Relaxed structures from a DFT study of Ge on Si's site in SiC (P63mc)

They can include metastable forms and reference structures, such as a clean host or a free molecule. Learned potentials proposed many of the starting structures, and made any amorphous part.

A periodic cell (C48GeSi47), relaxed in r2SCAN:
96
Lattice="0 0 10.0772 9.2335 5.3309 0 0 10.6619 0" pbc="T T T"
Ge 0.001 0.001 0.006
C 1.538 2.665 1.887
C 4.616 2.666 1.886
C -0.001 5.331 1.885
C 3.077 5.331 1.886
C 6.155 5.331 1.887
C 1.538 7.996 1.887
C 4.617 7.997 1.885
C 7.695 7.997 1.887
C 3.076 10.661 1.887
C 6.155 10.662 1.886
C 7.693 13.328 1.887
C -0.001 0 1.969
Si 3.076 1.776 2.518
Si 1.537 4.443 2.517
Si 4.614 4.441 2.517
Si 7.685 4.438 2.536
Si 3.077 7.107 2.517
Si 6.154 7.108 2.517
Si 9.232 7.116 2.536
Si 1.544 9.768 2.536
Si 4.616 9.773 2.517
Si 7.693 9.774 2.517
Si 6.152 12.438 2.518
Si 9.231 12.438 2.518
C 0 1.782 4.426
C 3.076 1.777 4.413
C 1.539 4.445 4.41
C 4.614 4.442 4.41
C 7.689 4.44 4.426
C 3.079 7.107 4.41
C 6.156 7.108 4.412
C 1.542 9.771 4.426
C 4.618 9.772 4.41
C 7.694 9.776 4.41
C 6.153 12.438 4.411
C 9.232 12.439 4.412
Si 0 0 5.044
Si 1.541 2.67 5.038
Si 4.616 2.666 5.036
Si 0.001 5.332 5.036
Si 3.078 5.332 5.035
Si 6.151 5.331 5.038
Si 1.542 7.993 5.038
Si 4.618 7.996 5.036
Si 7.693 8.001 5.038
Si 3.082 10.661 5.038
Si 6.156 10.662 5.035
Si 7.692 13.324 5.038
C 0 0 6.937
C 1.542 2.671 6.922
C 4.617 2.666 6.925
C 0.001 5.331 6.924
C 3.079 5.331 6.923
C 6.15 5.331 6.921
C 1.542 7.991 6.921
C 4.616 7.997 6.924
C 7.693 8.002 6.921
C 3.084 10.661 6.921
C 6.156 10.662 6.923
C 7.691 13.322 6.922
Si 1.551 0.895 7.546
Si 7.685 6.226 7.545
Si 0.001 8.872 7.545
Si 0.002 3.554 7.555
Si 3.081 3.557 7.557
Si 6.157 3.555 7.555
Si 1.541 6.217 7.557
Si 4.615 6.221 7.556
Si 3.078 8.885 7.555
Si 6.154 8.887 7.556
Si 7.695 11.548 7.556
Si 4.621 11.551 7.557
C 1.603 0.925 9.428
C 7.635 6.256 9.428
C 0.001 8.815 9.428
C 0.001 3.552 9.451
C 3.087 3.563 9.451
C 6.16 3.557 9.45
C 1.543 6.209 9.451
C 4.609 6.224 9.451
C 3.077 8.887 9.451
C 6.149 8.893 9.45
C 7.694 11.541 9.451
C 4.629 11.554 9.451
Si 1.55 2.679 10.074
Si 4.62 2.667 10.075
Si 0 5.329 10.075
Si 3.079 5.331 10.076
Si 6.141 5.334 10.075
Si 1.545 7.982 10.075
Si 4.615 7.998 10.074
Si 7.685 8.01 10.074
Si 3.095 10.665 10.074
Si 6.156 10.662 10.076
Si 7.688 13.313 10.075

A periodic cell (C48GeSi47), relaxed in r2SCAN:
96
Lattice="0 0 10.0772 9.2335 5.3309 0 0 10.6619 0" pbc="T T T"
Si 6.155 5.331 -0.001
C 1.601 2.701 1.862
C 3.085 5.338 1.885
C 6.157 5.331 1.888
C 1.54 7.984 1.886
C 4.604 8 1.885
C 7.63 8.031 1.862
C 3.074 10.663 1.888
C 6.145 10.669 1.885
C 9.232 10.658 1.887
C 4.628 13.33 1.885
C 7.692 13.317 1.886
C 9.232 15.92 1.861
Si 4.617 4.443 2.519
Si 1.549 4.454 2.518
Si 3.075 7.106 2.518
Si 6.136 7.11 2.517
Ge 9.231 7.107 2.52
Si 1.542 9.757 2.516
Si 4.612 9.775 2.518
Si 7.68 9.785 2.517
Si 3.093 12.442 2.517
Si 6.154 12.438 2.518
Si 9.231 12.434 2.518
Si 7.687 15.087 2.518
C 3.076 1.778 4.413
C 1.539 4.442 4.413
C 4.617 4.442 4.413
C 3.076 7.107 4.412
C 6.155 7.109 4.413
C 1.537 9.773 4.412
C 4.615 9.773 4.412
C 7.693 9.772 4.412
C 6.155 12.438 4.412
C 9.232 12.437 4.413
C 7.695 15.103 4.414
C 0 1.778 4.491
Si 4.618 2.666 5.037
Si 0 5.329 5.037
Si 3.079 5.331 5.037
Si 6.157 5.331 5.037
Si 1.539 7.995 5.036
Si 4.615 7.997 5.037
Si 3.077 10.662 5.037
Si 6.154 10.662 5.037
Si 7.694 13.326 5.037
Si 1.547 2.671 5.055
Si 7.687 8 5.055
Si 0 10.654 5.054
C 1.544 2.668 6.939
C 0.001 5.328 6.925
C 3.079 5.331 6.924
C 6.156 5.331 6.925
C 1.54 7.995 6.924
C 4.615 7.996 6.924
C 7.688 7.999 6.938
C 0 10.656 6.937
C 3.077 10.663 6.925
C 6.155 10.662 6.924
C 4.619 13.327 6.924
C 7.695 13.325 6.924
Si 0 3.554 7.561
Si 3.085 3.556 7.558
Si 1.541 6.218 7.555
Si 4.618 6.22 7.556
Si 7.694 6.218 7.56
Si 0.002 8.878 7.557
Si 3.078 8.885 7.555
Si 6.149 8.888 7.558
Si 1.54 11.55 7.56
Si 7.696 11.549 7.556
Si 4.618 11.551 7.556
Si 6.159 14.215 7.556
C 3.088 3.56 9.446
C 0.002 8.874 9.445
C 6.147 8.891 9.446
C 1.539 0.888 9.454
C 0.001 3.553 9.455
C 1.541 6.217 9.45
C 4.619 6.222 9.45
C 7.696 6.219 9.455
C 3.076 8.886 9.45
C 7.695 11.548 9.45
C 4.617 11.553 9.451
C 6.16 14.217 9.451
Si 1.55 2.671 10.063
Si 4.62 2.667 10.074
Si 0 5.33 10.076
Si 3.081 5.333 10.075
Si 1.54 7.992 10.075
Si 4.613 7.998 10.074
Si 7.683 8.002 10.064
Si 0 10.648 10.063
Si 3.077 10.663 10.076
Si 6.153 10.664 10.074
Si 7.695 13.323 10.075

A periodic cell (C92GeSi91), relaxed in r2SCAN:
184
Lattice="1.5389 7.9964 10.0772 10.7724 7.9964 0 -9.2335 10.6619 0" pbc="T T T"
Si -3.081 5.33 0.001
Si 0 5.329 0.003
Si 3.08 5.33 0.001
Si 6.155 5.331 0.003
Si -4.62 7.996 0.002
Si -1.541 7.994 0.004
Si 1.539 7.995 0.004
Si 4.618 7.997 0.002
Si 7.695 7.995 0.002
Si -6.16 10.664 0.003
Si -3.079 10.662 0.003
Si -0.001 10.661 0.002
Si 3.075 10.663 0.003
Si 6.154 10.663 0.001
Si -4.617 13.329 0.003
Si -1.538 13.327 0.001
Si 1.54 13.328 0.001
Si 4.618 13.325 0.003
Si 0.001 15.989 0.002
Si 3.076 15.991 0.003
C 1.6 2.701 1.864
C 0.001 5.332 1.892
C 3.085 5.342 1.89
C -4.621 7.999 1.89
C -1.541 7.995 1.892
C 1.54 7.996 1.893
C 4.62 8.001 1.891
C 7.695 7.996 1.892
C -6.158 10.663 1.892
C -3.081 10.659 1.891
C -0.003 10.661 1.89
C 3.072 10.661 1.891
C 6.146 10.66 1.889
C 9.173 10.698 1.863
C -4.605 13.325 1.891
C -1.537 13.321 1.889
C 1.54 13.325 1.889
C 4.62 13.321 1.892
C 7.689 13.338 1.89
C -3.076 15.992 1.892
C -0.006 15.981 1.89
C 3.083 15.983 1.892
C 1.539 18.587 1.865
Si -1.549 4.454 2.519
Si 1.55 4.454 2.519
Si -3.083 7.113 2.521
Si 0 7.11 2.523
Si 3.083 7.113 2.521
Si 6.156 7.107 2.521
Si -4.62 9.773 2.522
Si -1.54 9.772 2.521
Si 1.534 9.774 2.521
Si 4.611 9.777 2.52
Si 7.681 9.776 2.518
Ge 10.772 9.774 2.52
Si -6.142 12.443 2.52
Si -3.072 12.436 2.52
Si 0.003 12.438 2.519
Si 3.078 12.438 2.52
Si 6.157 12.436 2.519
Si -4.615 15.104 2.518
Si -1.541 15.096 2.519
Si 1.539 15.101 2.519
Si 4.618 15.096 2.519
Si -0.005 17.753 2.519
Si 3.081 17.754 2.522
C 1.539 4.441 4.415
C -0.001 7.108 4.418
C 3.078 7.108 4.416
C -4.62 9.772 4.417
C -1.542 9.773 4.416
C 1.537 9.773 4.416
C 4.615 9.773 4.415
C 7.693 9.772 4.414
C -6.157 12.439 4.416
C -3.078 12.437 4.414
C -0.001 12.438 4.414
C 3.077 12.438 4.415
C 6.155 12.437 4.415
C 9.231 12.438 4.415
C -4.616 15.103 4.413
C -1.541 15.104 4.414
C 1.537 15.103 4.414
C 4.616 15.103 4.414
C 7.692 15.105 4.416
C -3.08 17.768 4.416
C -0.002 17.768 4.416
C 3.074 17.768 4.418
C 1.537 20.433 4.489
Si -0.002 5.329 5.038
Si -1.541 7.996 5.04
Si 1.539 7.997 5.04
Si 4.616 7.997 5.041
Si -3.081 10.661 5.039
Si -0.002 10.662 5.039
Si 3.076 10.662 5.039
Si 6.155 10.661 5.039
Si -4.616 13.326 5.04
Si -1.54 13.327 5.038
Si 1.538 13.326 5.039
Si 4.616 13.327 5.039
Si 7.692 13.328 5.041
Si -6.154 15.992 5.039
Si -3.079 15.991 5.04
Si -0.002 15.99 5.041
Si 3.076 15.99 5.042
Si 6.153 15.992 5.041
Si -1.541 18.657 5.041
Si 4.614 18.658 5.041
Si 9.226 10.665 5.054
Si 1.536 18.65 5.057
Si 3.081 21.326 5.054
C 1.538 7.992 6.929
C -3.082 10.66 6.926
C -0.004 10.662 6.928
C 3.078 10.663 6.928
C 6.157 10.661 6.927
C -4.617 13.327 6.929
C -1.54 13.329 6.925
C 1.538 13.328 6.928
C 4.617 13.329 6.926
C 7.693 13.326 6.93
C 10.77 13.323 6.926
C -6.153 15.99 6.927
C -3.078 15.993 6.929
C 0 15.992 6.93
C 3.076 15.992 6.931
C 6.154 15.993 6.929
C 9.231 15.99 6.929
C -4.616 18.658 6.929
C -1.538 18.658 6.93
C 1.538 18.651 6.941
C 4.614 18.659 6.93
C -0.007 21.327 6.937
C 3.084 21.327 6.937
Si -0.002 8.883 7.556
Si 3.077 8.884 7.556
Si -1.545 11.553 7.554
Si 1.537 11.551 7.555
Si 4.62 11.552 7.554
Si 7.692 11.551 7.567
Si -3.078 14.216 7.56
Si -0.001 14.215 7.56
Si 3.078 14.215 7.56
Si 6.155 14.216 7.56
Si 9.233 14.214 7.56
Si -7.695 16.874 7.555
Si -4.617 16.881 7.56
Si -1.539 16.881 7.561
Si 1.538 16.877 7.569
Si 4.615 16.882 7.561
Si 7.693 16.881 7.56
Si -3.078 19.547 7.561
Si 0 19.548 7.563
Si 3.075 19.548 7.563
Si 6.153 19.547 7.56
Si 1.539 22.209 7.562
Si 4.62 22.212 7.567
C 1.537 11.55 9.45
C -1.545 11.553 9.444
C 4.621 11.553 9.444
C 3.077 24.871 9.445
C 3.074 8.886 9.452
C -3.079 14.216 9.454
C -0.001 14.214 9.455
C 3.078 14.214 9.456
C 6.156 14.217 9.455
C 9.234 14.214 9.456
C -4.619 16.883 9.456
C -1.54 16.88 9.456
C 1.538 16.877 9.461
C 4.616 16.881 9.457
C 7.696 16.882 9.455
C 10.771 16.881 9.451
C -3.079 19.547 9.456
C -0.002 19.545 9.456
C 3.076 19.547 9.456
C 6.154 19.545 9.455
C -1.54 22.212 9.459
C 1.539 22.21 9.454
C 4.622 22.212 9.459
Si -0.01 10.666 10.066
Si 3.084 10.668 10.067
Si 3.076 26.644 10.068

A periodic cell (C48GeSi47), relaxed in HSE06:
96
Lattice="0 0 10.0772 9.2335 5.3309 0 0 10.6619 0" pbc="T T T"
Si 6.155 5.331 -0.001
C 1.601 2.701 1.862
C 3.085 5.338 1.885
C 6.157 5.331 1.888
C 1.54 7.984 1.886
C 4.604 8 1.885
C 7.63 8.031 1.862
C 3.074 10.663 1.888
C 6.145 10.669 1.885
C 9.232 10.658 1.887
C 4.628 13.33 1.885
C 7.692 13.317 1.886
C 9.232 15.92 1.861
Si 4.617 4.443 2.519
Si 1.549 4.454 2.518
Si 3.075 7.106 2.518
Si 6.136 7.11 2.517
Ge 9.231 7.107 2.52
Si 1.542 9.757 2.516
Si 4.612 9.775 2.518
Si 7.68 9.785 2.517
Si 3.093 12.442 2.517
Si 6.154 12.438 2.518
Si 9.231 12.434 2.518
Si 7.687 15.087 2.518
C 3.076 1.778 4.413
C 1.539 4.442 4.413
C 4.617 4.442 4.413
C 3.076 7.107 4.412
C 6.155 7.109 4.413
C 1.537 9.773 4.412
C 4.615 9.773 4.412
C 7.693 9.772 4.412
C 6.155 12.438 4.412
C 9.232 12.437 4.413
C 7.695 15.103 4.414
C 0 1.778 4.491
Si 4.618 2.666 5.037
Si 0 5.329 5.037
Si 3.079 5.331 5.037
Si 6.157 5.331 5.037
Si 1.539 7.995 5.036
Si 4.615 7.997 5.037
Si 3.077 10.662 5.037
Si 6.154 10.662 5.037
Si 7.694 13.326 5.037
Si 1.547 2.671 5.055
Si 7.687 8 5.055
Si 0 10.654 5.054
C 1.544 2.668 6.939
C 0.001 5.328 6.925
C 3.079 5.331 6.924
C 6.156 5.331 6.925
C 1.54 7.995 6.924
C 4.615 7.996 6.924
C 7.688 7.999 6.938
C 0 10.656 6.937
C 3.077 10.663 6.925
C 6.155 10.662 6.924
C 4.619 13.327 6.924
C 7.695 13.325 6.924
Si 0 3.554 7.561
Si 3.085 3.556 7.558
Si 1.541 6.218 7.555
Si 4.618 6.22 7.556
Si 7.694 6.218 7.56
Si 0.002 8.878 7.557
Si 3.078 8.885 7.555
Si 6.149 8.888 7.558
Si 1.54 11.55 7.56
Si 7.696 11.549 7.556
Si 4.618 11.551 7.556
Si 6.159 14.215 7.556
C 3.088 3.56 9.446
C 0.002 8.874 9.445
C 6.147 8.891 9.446
C 1.539 0.888 9.454
C 0.001 3.553 9.455
C 1.541 6.217 9.45
C 4.619 6.222 9.45
C 7.696 6.219 9.455
C 3.076 8.886 9.45
C 7.695 11.548 9.45
C 4.617 11.553 9.451
C 6.16 14.217 9.451
Si 1.55 2.671 10.063
Si 4.62 2.667 10.074
Si 0 5.33 10.076
Si 3.081 5.333 10.075
Si 1.54 7.992 10.075
Si 4.613 7.998 10.074
Si 7.683 8.002 10.064
Si 0 10.648 10.063
Si 3.077 10.663 10.076
Si 6.153 10.664 10.074
Si 7.695 13.323 10.075

A periodic cell (C48GeSi47), relaxed in DD-RSH-CAM:
96
Lattice="0 0 10.0772 9.2335 5.3309 0 0 10.6619 0" pbc="T T T"
Si 4.62 2.667 -0.001
Si 0 5.33 0
Si 6.159 5.332 -0.001
Si 1.538 7.992 -0.001
Si 4.614 7.999 -0.001
Si 3.076 10.662 0
Si 6.15 10.663 -0.001
C 1.593 2.696 1.865
C 3.084 5.338 1.888
C 6.158 5.333 1.889
C 1.54 7.985 1.888
C 4.607 7.999 1.888
C 7.642 8.027 1.864
C -0.001 10.6 1.866
C 3.073 10.662 1.89
C 6.146 10.667 1.888
C 9.232 10.658 1.889
C 4.625 13.33 1.888
C 7.691 13.316 1.887
Ge -0.001 1.777 2.518
Si 4.618 4.443 2.516
Si 1.548 4.45 2.515
Si 3.076 7.107 2.516
Si 6.142 7.113 2.515
Si 1.539 9.757 2.517
Si 4.611 9.774 2.518
Si 7.681 9.781 2.516
Si 3.088 12.442 2.516
Si 6.152 12.438 2.516
Si 9.231 12.434 2.517
Si 7.69 15.089 2.514
C 3.076 1.777 4.412
C 1.539 4.441 4.412
C 4.617 4.442 4.411
C 7.694 4.441 4.411
C 3.078 7.108 4.411
C 6.155 7.108 4.412
C 1.536 9.771 4.413
C 4.614 9.774 4.413
C 7.693 9.772 4.412
C 6.154 12.439 4.411
C 9.232 12.436 4.412
C 9.232 7.105 4.479
Si 4.617 2.666 5.036
Si 0 5.329 5.036
Si 3.079 5.332 5.036
Si 6.156 5.331 5.036
Si 1.539 7.993 5.036
Si 4.616 7.997 5.036
Si 3.076 10.662 5.036
Si 6.155 10.663 5.036
Si 7.694 13.325 5.036
Si 1.543 2.667 5.051
Si 7.69 7.999 5.05
Si -0.001 10.654 5.052
C 1.546 2.668 6.935
C 4.619 2.666 6.924
C -0.001 5.33 6.925
C 3.081 5.333 6.923
C 6.157 5.331 6.925
C 1.539 7.992 6.924
C 4.615 7.998 6.924
C 7.69 8 6.935
C 0 10.653 6.937
C 3.076 10.66 6.925
C 6.152 10.663 6.924
C 7.693 13.324 6.924
Si 0.002 3.555 7.558
Si 3.085 3.559 7.558
Si 6.158 3.554 7.556
Si 1.541 6.216 7.557
Si 4.62 6.221 7.557
Si 7.695 6.219 7.559
Si 0 8.876 7.558
Si 3.076 8.883 7.557
Si 6.151 8.889 7.558
Si 1.54 11.55 7.559
Si 7.694 11.548 7.557
Si 4.615 11.552 7.556
C 3.088 3.559 9.447
C 0.001 8.876 9.447
C 6.149 8.89 9.446
C 1.54 0.89 9.454
C 0.002 3.554 9.453
C 1.542 6.217 9.452
C 4.621 6.223 9.452
C 7.697 6.221 9.453
C 3.076 8.885 9.452
C 7.694 11.547 9.452
C 4.615 11.553 9.452
C 6.16 14.217 9.452
Si 1.549 2.672 10.066
Si 3.082 5.333 10.076
Si 7.686 8.002 10.066
Si 0 10.651 10.068
Si 7.695 13.323 10.076
